Relaxed structures from a DFT study of randomly placed Ti vacancies in TiC (Fm-3m); 2.9 per 100 lattice sites, or 6% of the Ti sites

They can include metastable forms, forms that only their symmetry keeps from distorting, and reference structures, such as a clean host or a free molecule. Many lattices were held, and may come from another functional. Learned potentials proposed many of the starting structures, and made any amorphous part.

A periodic cell (104 C and 98 Ti atoms), relaxed in PBEsol with the lattice free:
202
Lattice="6.4445 -8.5905 6.4348 -10.7247 -6.4312 -0.0004 4.298 -6.4453 -10.7295" pbc="T T T"
C -4.271 -15.082 -8.577
C -2.091 -12.872 -8.59
Ti 0.016 -12.875 -8.593
C -4.289 -10.674 -8.585
Ti -2.168 -10.749 -8.593
C 0.013 -10.737 -8.587
Ti 2.16 -10.733 -8.586
C -2.127 -8.574 -8.577
Ti -0.001 -8.584 -8.563
C 2.143 -8.576 -8.577
Ti 4.329 -8.564 -8.586
Ti 2.112 -6.434 -8.573
C 4.248 -6.44 -8.584
Ti -0.011 -15.031 -6.455
C -2.153 -14.946 -6.454
Ti -2.161 -12.865 -6.46
Ti -4.28 -10.74 -6.459
Ti 2.134 -8.566 -6.454
C 4.308 -8.579 -6.452
Ti 4.338 -6.454 -6.452
C 0.072 -17.115 -6.439
Ti -4.259 -15.035 -6.446
C 2.156 -15.028 -6.444
C -4.287 -12.872 -6.373
C 0.016 -12.875 -6.438
Ti 2.154 -12.887 -6.429
C 4.297 -12.884 -6.438
Ti 6.451 -12.856 -6.434
C -6.419 -10.741 -6.449
C -2.148 -10.744 -6.444
Ti 0.01 -10.746 -6.435
C 2.157 -10.74 -6.442
Ti 4.284 -10.729 -6.437
C 6.384 -10.733 -6.434
C -4.295 -8.573 -6.445
Ti -2.113 -8.559 -6.438
C 0.003 -8.648 -6.446
C 2.193 -6.441 -6.443
Ti 2.126 -4.325 -6.439
C 2.145 -8.578 -4.354
C 0.013 -19.321 -4.269
Ti 2.14 -19.342 -4.298
C -2.111 -17.178 -4.271
Ti -0.005 -17.174 -4.326
C 2.147 -17.17 -4.294
Ti 4.302 -17.175 -4.287
C 6.451 -17.181 -4.3
C -4.272 -15.032 -4.298
Ti -2.115 -15.041 -4.305
C -0.003 -15.035 -4.349
Ti 2.138 -15.032 -4.28
C 4.308 -15.029 -4.299
Ti 6.453 -15.029 -4.316
C 8.601 -15.03 -4.307
Ti -4.281 -12.879 -4.276
C -2.128 -12.88 -4.279
Ti 0.007 -12.901 -4.267
C 2.148 -12.897 -4.284
Ti 4.299 -12.884 -4.284
C 6.45 -12.87 -4.308
Ti 8.618 -12.866 -4.342
Ti -6.43 -10.727 -4.298
C -4.285 -10.728 -4.288
Ti -2.133 -10.73 -4.288
C 0.018 -10.725 -4.286
Ti 2.152 -10.711 -4.268
C 4.287 -10.728 -4.284
Ti 6.463 -10.734 -4.316
C -6.431 -8.588 -4.291
Ti -4.283 -8.585 -4.304
C -2.135 -8.579 -4.305
Ti 0.028 -8.566 -4.301
Ti 4.273 -8.591 -4.279
Ti 2.133 -6.464 -4.297
C 4.29 -6.453 -4.282
C -4.286 -6.439 -4.29
Ti -2.119 -6.443 -4.316
Ti 0.006 -4.32 -4.323
C 2.145 -4.301 -4.309
C 0.018 -6.453 -4.233
Ti 2.134 -17.141 -2.154
Ti -4.277 -15.032 -2.153
C -2.185 -15.026 -2.151
C 2.203 -15.031 -2.152
C 6.453 -15.025 -2.215
Ti -2.103 -12.888 -2.151
Ti 4.281 -10.728 -2.15
C 6.448 -10.736 -2.152
C -8.573 -8.59 -2.155
C 4.351 -8.595 -2.152
Ti 4.263 -6.464 -2.15
Ti 0.003 -2.164 -2.152
Ti 0.034 -19.351 -2.143
Ti -2.107 -17.164 -2.146
C 0.01 -17.217 -2.146
Ti 4.347 -15.027 -2.128
C -4.282 -12.877 -2.141
Ti 2.133 -12.917 -2.145
C 4.317 -12.895 -2.143
Ti 6.455 -12.879 -2.141
C 8.582 -12.895 -2.139
C 0.011 -12.838 -2.146
C 2.157 -10.784 -2.146
C -6.43 -10.725 -2.143
Ti -4.281 -10.733 -2.145
C -2.138 -10.725 -2.149
Ti 0.033 -10.689 -2.15
Ti -6.437 -8.576 -2.143
C -4.284 -8.582 -2.143
Ti -2.15 -8.587 -2.147
C -0.045 -8.587 -2.142
Ti 0.028 -6.465 -2.139
C -6.427 -6.439 -2.149
Ti -4.283 -6.437 -2.147
C -2.142 -6.437 -2.141
C 2.153 -6.391 -2.141
Ti -2.133 -4.302 -2.147
C 0.004 -4.291 -2.143
Ti 2.148 -4.283 -2.141
C -8.593 -6.42 -0.061
C -2.118 -17.157 -0.019
Ti 0.012 -17.154 -0.025
C -4.276 -15.023 -0.003
Ti -2.108 -15.018 -0.021
C 0.013 -15.022 0.049
Ti 2.128 -15.028 -0.013
C 4.267 -15.032 -0.001
Ti -4.283 -12.877 -0.005
C -2.126 -12.883 -0.01
Ti 0.012 -12.893 -0.017
C 2.147 -12.893 -0.01
Ti 4.325 -12.906 -0.009
C 6.45 -12.836 -0.007
Ti -6.431 -10.73 0
C -4.284 -10.734 -0.004
Ti -2.139 -10.731 0.004
C 0.017 -10.721 -0.007
Ti 2.162 -10.718 -0.026
C 4.293 -10.727 -0.008
Ti 6.444 -10.723 -0.003
Ti -8.577 -8.557 0.031
C -6.439 -8.574 0.009
Ti -4.29 -8.588 0.009
C -2.147 -8.59 0.004
Ti 0.032 -8.59 -0.017
Ti 4.276 -8.586 -0.008
Ti 2.162 -6.462 -0.019
C 4.291 -6.453 -0.011
Ti -6.459 -6.436 0.03
C -4.286 -6.44 0.003
Ti -2.142 -6.443 -0.005
C 0.016 -6.449 -0.007
C -6.442 -4.293 0.011
Ti -4.29 -4.287 0.008
C -2.14 -4.289 0.001
Ti 0.012 -4.289 0.01
C 2.151 -4.295 0.001
Ti -2.143 -2.142 0.004
C 0.012 -2.139 0.014
C 2.161 -8.588 0.057
Ti -2.132 -17.176 2.136
C -4.291 -12.869 2.116
C 0.017 -12.875 2.145
Ti 2.16 -12.881 2.131
C 4.312 -12.892 2.132
C -6.418 -10.746 2.126
C -2.137 -10.742 2.148
Ti 0.011 -10.739 2.134
C 2.158 -10.736 2.147
Ti 4.303 -10.741 2.135
C 6.45 -10.741 2.137
Ti -2.135 -8.592 2.142
C 0.005 -8.585 2.148
C -2.141 -6.441 2.142
Ti 0.005 -6.438 2.143
C -0.003 -4.297 2.143
Ti -4.281 -15.008 2.161
C -2.14 -15.017 2.153
Ti 0.016 -15.023 2.159
Ti -2.151 -12.872 2.164
Ti -4.309 -10.751 2.192
Ti -6.459 -8.576 2.168
C -4.295 -8.59 2.157
Ti 2.156 -8.589 2.154
C 4.308 -8.588 2.156
C 2.152 -6.43 2.161
Ti 4.321 -6.425 2.194
Ti 2.166 -4.308 2.164
C -4.275 -15.09 4.282
Ti -2.159 -15 4.279
C -2.078 -12.882 4.287
Ti 0.019 -12.877 4.292
C 2.156 -12.884 4.29
Ti -2.145 -10.759 4.295
C 0.007 -10.732 4.295
Ti 2.158 -10.739 4.289
C 4.301 -10.742 4.291
Ti -0.006 -8.588 4.293
C 2.151 -8.588 4.287
Ti 4.332 -8.585 4.291
C 4.249 -6.495 4.294
Ti -4.263 -15.005 6.426

A periodic cell (104 C and 98 Ti atoms), relaxed in PBEsol with the lattice free:
202
Lattice="-10.7206 -0.0007 -6.4337 -4.2969 8.5814 8.5933 4.2966 8.5788 -8.5909" pbc="T T T"
Ti -4.282 8.546 -12.886
C -6.416 8.568 -12.89
C 0.005 8.569 -10.789
C -6.438 6.444 -10.724
Ti -4.289 6.428 -10.72
Ti -8.566 6.47 -10.71
Ti -6.452 8.585 -10.728
C -4.286 8.581 -10.729
Ti -2.116 8.572 -10.717
C -6.434 10.717 -10.735
Ti -4.285 10.71 -10.725
C -8.592 10.837 -8.658
Ti -8.577 4.252 -8.608
C -6.437 4.275 -8.593
C -8.573 6.376 -8.586
Ti -6.459 6.446 -8.585
C -4.29 6.435 -8.582
Ti -2.112 6.453 -8.582
C -6.418 8.597 -8.576
Ti -4.295 8.584 -8.583
C -2.204 8.582 -8.579
C 2.201 8.575 -8.596
Ti -6.482 10.722 -8.566
C -4.292 10.729 -8.585
Ti -2.113 10.705 -8.583
Ti -8.594 12.9 -8.585
C -6.437 12.879 -8.574
Ti -8.575 6.437 -6.457
C 2.14 6.441 -6.457
Ti 0.008 6.45 -6.46
Ti -10.663 8.609 -6.456
Ti -6.489 8.605 -6.458
Ti 2.126 8.574 -6.487
C -6.431 10.727 -6.456
C 2.132 10.723 -6.45
C -6.431 2.143 -6.433
Ti -8.575 2.154 -6.42
C -8.575 4.284 -6.43
Ti -6.427 4.287 -6.44
C -4.288 4.293 -6.438
Ti -2.134 4.289 -6.438
C -10.714 6.439 -6.439
C -6.441 6.437 -6.447
Ti -4.292 6.443 -6.441
C -2.13 6.441 -6.443
C -8.574 8.523 -6.376
C -4.29 8.584 -6.436
Ti -2.118 8.579 -6.448
C 0.002 8.574 -6.401
Ti -4.283 10.73 -6.437
C -2.129 10.725 -6.434
Ti 0.004 10.726 -6.446
Ti -10.712 12.877 -6.414
C -8.574 12.89 -6.416
Ti -6.448 12.875 -6.443
C -4.277 12.865 -6.438
Ti -2.108 12.869 -6.41
C -6.401 15 -6.442
Ti -10.679 17.131 -6.437
C 2.153 8.574 -4.36
Ti -10.725 2.14 -4.291
C -8.577 2.144 -4.286
Ti -6.434 2.137 -4.289
C -4.29 2.144 -4.295
C -10.72 4.288 -4.29
Ti -8.578 4.295 -4.287
C -6.432 4.289 -4.288
Ti -4.29 4.289 -4.289
C -2.145 4.29 -4.289
Ti 0.026 4.268 -4.295
C 2.149 4.332 -4.303
Ti -10.718 6.438 -4.285
C -8.578 6.435 -4.284
Ti -6.436 6.44 -4.29
C -4.29 6.438 -4.297
Ti -2.137 6.435 -4.289
C 0.011 6.447 -4.278
C -10.72 8.596 -4.28
Ti -8.579 8.605 -4.294
C -6.443 8.591 -4.291
Ti -4.285 8.591 -4.308
C -2.143 8.579 -4.286
Ti 0.02 8.571 -4.262
Ti -10.717 10.728 -4.277
Ti -6.461 10.73 -4.312
C -4.29 10.725 -4.296
Ti -2.109 10.749 -4.285
C 0.015 10.664 -4.284
Ti 2.125 10.73 -4.295
C -10.719 12.864 -4.283
Ti -8.577 12.864 -4.29
C -6.441 12.871 -4.295
Ti -4.296 12.876 -4.289
C -2.179 12.869 -4.285
Ti -10.705 15.013 -4.3
Ti -6.458 15.01 -4.309
C -4.292 15.01 -4.294
C -8.573 10.742 -4.237
C -8.581 15.004 -4.237
Ti 0.014 2.138 -2.159
C -12.812 4.292 -2.156
C 0.005 4.275 -2.154
Ti -4.291 10.732 -2.157
C -2.134 10.739 -2.151
Ti -2.12 12.871 -2.162
C -6.428 2.132 -2.136
Ti -4.291 2.113 -2.119
C -2.157 2.131 -2.133
Ti -10.709 4.291 -2.143
C -8.58 4.285 -2.137
Ti -6.432 4.287 -2.139
C -4.291 4.293 -2.143
Ti -2.139 4.29 -2.145
C -10.718 6.433 -2.145
Ti -8.587 6.445 -2.138
C -6.431 6.437 -2.144
Ti -4.287 6.435 -2.149
C -2.141 6.435 -2.144
Ti 0.029 6.445 -2.144
C -12.867 8.536 -2.137
Ti -10.752 8.597 -2.139
C -8.572 8.577 -2.131
Ti -6.43 8.581 -2.144
C -4.28 8.585 -2.143
Ti -2.147 8.581 -2.146
C -0.012 8.593 -2.133
C -10.685 10.728 -2.136
Ti -8.572 10.73 -2.129
C -6.43 10.729 -2.14
Ti 0.048 10.743 -2.15
Ti -10.747 12.848 -2.132
C -8.575 12.875 -2.118
Ti -6.432 12.877 -2.133
C -4.292 12.866 -2.145
C 0.011 12.886 -2.071
C -6.423 15.021 -2.128
Ti -4.295 15.033 -2.132
C -2.145 15.015 -2.143
Ti 0.014 14.995 -2.147
Ti -2.161 2.124 -0.007
C -0.003 2.148 0.008
C -4.295 2.186 0.004
Ti -8.573 4.28 0.017
C -6.439 4.294 0.001
Ti -4.289 4.299 -0.004
C -2.141 4.294 -0.006
Ti -0.014 4.282 0.005
C -12.884 6.413 -0.044
Ti -10.742 6.429 0.026
C -8.579 6.437 0.007
Ti -6.435 6.432 0.006
C -4.287 6.44 0.003
Ti -2.133 6.446 0.002
Ti -12.873 8.581 0.01
C -10.745 8.575 0.008
Ti -8.582 8.576 0.008
C -6.43 8.579 0.01
Ti -4.283 8.574 0.014
C -2.139 8.582 0
Ti -10.75 10.72 -0.011
C -8.578 10.719 0.011
Ti -6.431 10.725 0.018
C -4.279 10.724 0.001
Ti -2.138 10.73 -0.008
C 0.003 10.726 -0.009
Ti -8.582 12.878 0.011
C -6.434 12.866 0.013
Ti -4.286 12.858 0
C -2.153 12.865 0.002
C -4.287 14.959 0.007
Ti -2.175 15.019 0.006
C -0.031 15.002 0.009
C -12.877 10.718 0.058
C -4.289 4.293 2.105
Ti -8.591 10.721 2.149
C -2.14 10.727 2.102
Ti -2.169 4.286 2.161
Ti -8.575 6.426 2.158
C -6.428 6.428 2.163
Ti -4.289 6.414 2.177
C -2.152 6.426 2.155
Ti -10.758 8.55 2.155
C -12.875 8.626 2.155
C -8.583 8.576 2.151
Ti -6.429 8.583 2.16
C -4.281 8.594 2.16
Ti -2.139 8.612 2.166
C -6.438 10.726 2.154
Ti -4.264 10.726 2.18
C -4.282 12.859 2.169
Ti -2.148 12.856 2.171
Ti -6.412 6.421 4.308
Ti -2.168 6.404 4.28
C -4.297 6.487 4.296
C -10.743 8.567 4.289
Ti -8.585 8.566 4.292
C -6.442 8.581 4.299
Ti -4.277 8.612 4.305
Ti -6.457 10.723 4.303
C -4.346 10.725 4.31
Ti -6.464 8.575 6.465
C -4.278 8.58 6.451

A periodic cell (104 C and 98 Ti atoms), relaxed in PBEsol with the lattice free:
202
Lattice="0.0007 -8.5701 8.581 -4.2885 8.5871 8.5977 -12.8741 -2.1484 -2.1521" pbc="T T T"
C -8.573 -2.152 0.009
C -12.874 -2.147 -0.008
Ti -10.734 -2.147 -0.007
Ti -6.434 -2.148 0.008
Ti -8.565 -0.015 -0.009
Ti -4.319 0.001 0.017
C -2.147 -0.003 -0.001
C -12.873 -4.285 2.144
Ti -10.746 -4.291 2.142
C -8.623 -4.268 2.134
Ti -12.876 -2.145 2.145
C -10.742 -2.141 2.142
Ti -8.572 -2.146 2.14
C -6.435 -2.15 2.146
Ti -4.305 -2.139 2.15
C -2.132 -2.142 2.144
C -12.873 0.003 2.141
Ti -10.741 -0.006 2.144
C -4.259 -0.012 2.142
Ti -2.144 -0.006 2.142
Ti -4.329 2.125 2.139
C -2.144 2.145 2.149
C -8.625 -0.014 2.151
Ti -8.56 2.113 2.155
C -8.572 -6.419 4.209
C -12.881 -6.439 4.281
Ti -10.705 -6.428 4.305
Ti -6.477 -6.404 4.287
Ti -12.87 -4.289 4.296
C -10.722 -4.294 4.291
Ti -8.562 -4.292 4.26
C -6.45 -4.283 4.339
Ti -4.294 -4.299 4.284
C -2.145 -4.234 4.298
C -12.871 -2.142 4.296
Ti -10.734 -2.139 4.292
C -8.571 -2.136 4.28
Ti -6.431 -2.142 4.281
C -4.305 -2.141 4.282
Ti -2.147 -2.134 4.294
Ti -12.875 0.002 4.296
C -10.73 0.001 4.294
Ti -8.561 -0.005 4.279
C -6.435 -0.007 4.346
Ti -4.317 -0.003 4.271
C -2.147 0.001 4.296
Ti -15.018 2.147 4.291
Ti -10.728 2.144 4.295
C -8.572 2.132 4.292
Ti -6.435 2.116 4.271
C -4.301 2.137 4.284
Ti -2.149 2.147 4.294
C -12.87 2.151 4.296
C -2.146 4.286 4.297
C -12.878 -8.573 6.432
Ti -10.703 -8.555 6.428
C -8.58 -8.638 6.42
Ti -6.458 -8.561 6.416
Ti -12.873 -6.428 6.433
C -10.745 -6.419 6.442
C -6.425 -6.416 6.448
Ti -4.267 -6.432 6.414
C -12.877 -4.285 6.436
Ti -10.674 -4.305 6.444
C -4.287 -4.289 6.439
Ti -2.152 -4.301 6.409
C -8.581 -4.24 6.369
Ti -12.86 -2.146 6.445
C -10.718 -2.143 6.439
Ti -8.582 -2.138 6.443
Ti -4.302 -2.146 6.448
C -2.147 -2.135 6.441
Ti -15.022 0.003 6.447
C -12.868 0.009 6.444
Ti -10.726 0.013 6.444
C -8.585 0.005 6.445
Ti -6.431 0.001 6.45
C -4.292 0.001 6.448
Ti -2.151 0.004 6.442
C -15.018 2.149 6.444
C -10.725 2.149 6.438
C -6.437 2.15 6.447
Ti -4.288 2.146 6.441
C -2.145 2.149 6.439
Ti -12.871 2.151 6.44
Ti -8.583 2.153 6.447
Ti -15.019 4.295 6.444
C -12.871 4.296 6.441
Ti -10.727 4.3 6.44
C -8.577 4.292 6.447
C -4.289 4.293 6.444
C -15.021 6.435 6.442
Ti -12.868 6.429 6.436
C -2.158 -6.43 6.484
Ti -6.483 -4.298 6.474
C -6.44 -2.143 6.457
Ti -6.435 4.296 6.45
Ti -8.583 6.446 6.455
C -6.433 6.439 6.453
C -6.443 -8.582 8.518
C -8.581 -2.063 8.532
C -10.72 4.312 8.548
Ti -12.864 -8.565 8.57
C -10.72 -8.572 8.567
C -12.865 -6.425 8.581
Ti -10.664 -6.414 8.558
Ti -6.48 -6.444 8.587
C -4.304 -6.436 8.595
Ti -2.147 -6.436 8.595
C -15.012 -4.281 8.583
Ti -12.865 -4.281 8.58
C -10.7 -4.286 8.581
C -6.448 -4.282 8.582
Ti -4.288 -4.287 8.586
C -2.153 -4.282 8.59
Ti -10.672 -2.152 8.598
Ti -15.015 -2.131 8.582
C -12.869 -2.14 8.581
Ti -6.485 -2.142 8.609
C -4.289 -2.138 8.587
Ti -2.144 -2.136 8.576
C -15.011 0.008 8.585
Ti -12.861 0 8.588
C -10.716 0.005 8.6
Ti -8.581 0.011 8.614
C -6.444 0.008 8.6
Ti -4.293 0.005 8.592
C -2.146 0.011 8.592
Ti -15.019 2.151 8.592
C -12.862 2.166 8.597
Ti -10.72 2.184 8.62
C -8.59 2.172 8.594
Ti -6.433 2.162 8.588
C -4.288 2.152 8.587
C -15.019 4.297 8.591
Ti -12.851 4.303 8.609
Ti -8.599 4.305 8.616
C -6.432 4.3 8.589
Ti -4.289 4.295 8.59
C -8.592 6.442 8.605
Ti -6.43 6.443 8.596
C -4.29 6.44 8.593
C -8.553 -6.524 8.659
Ti -12.857 -6.414 10.718
C -10.717 -6.424 10.725
C -6.446 -6.363 10.73
Ti -15.022 -4.279 10.734
C -12.868 -4.282 10.727
Ti -10.665 -4.27 10.708
C -4.289 -4.278 10.728
Ti -2.148 -4.288 10.736
Ti -6.486 -4.244 10.716
C -15.008 -2.136 10.733
Ti -12.874 -2.138 10.734
C -10.736 -2.144 10.721
C -6.415 -2.147 10.72
Ti -4.286 -2.135 10.732
Ti -15.002 0.018 10.736
C -12.868 0.004 10.729
Ti -10.7 -0.016 10.735
C -4.296 0.016 10.744
C -10.727 2.108 10.736
C -15.016 2.155 10.733
Ti -12.848 2.173 10.72
C -6.433 2.158 10.687
Ti -4.29 6.443 10.741
C -8.581 -4.327 10.795
Ti -6.461 0.027 10.763
C -8.576 0.087 10.757
Ti -4.316 2.149 10.764
Ti -8.59 2.2 10.764
C -8.531 4.305 10.756
Ti -6.422 4.288 10.765
C -4.296 4.291 10.751
C -15.02 -4.278 12.873
Ti -12.866 -4.274 12.867
C -10.715 -4.271 12.874
Ti -8.579 -4.256 12.879
C -6.441 -4.265 12.876
Ti -4.295 -4.279 12.871
Ti -15.017 -2.131 12.88
C -12.872 -2.138 12.874
Ti -10.697 -2.13 12.867
C -8.583 -2.127 12.942
Ti -6.456 -2.141 12.872
C -4.286 -2.138 12.88
C -15.004 0.022 12.891
Ti -12.87 0.031 12.904
C -10.729 0.012 12.884
Ti -8.562 0.012 12.865
C -6.445 -0.046 12.871
Ti -4.315 0.032 12.882
C -8.649 2.179 12.884
C -4.238 2.155 12.889
Ti -4.306 4.275 12.897
C -10.722 -2.132 15.014
Ti -4.293 -2.13 15.022
C -8.571 0.027 15.022
Ti -6.441 0.031 15.014
C -4.297 0.026 15.02
Ti -4.309 2.161 15.01
Ti -4.286 0.022 17.171
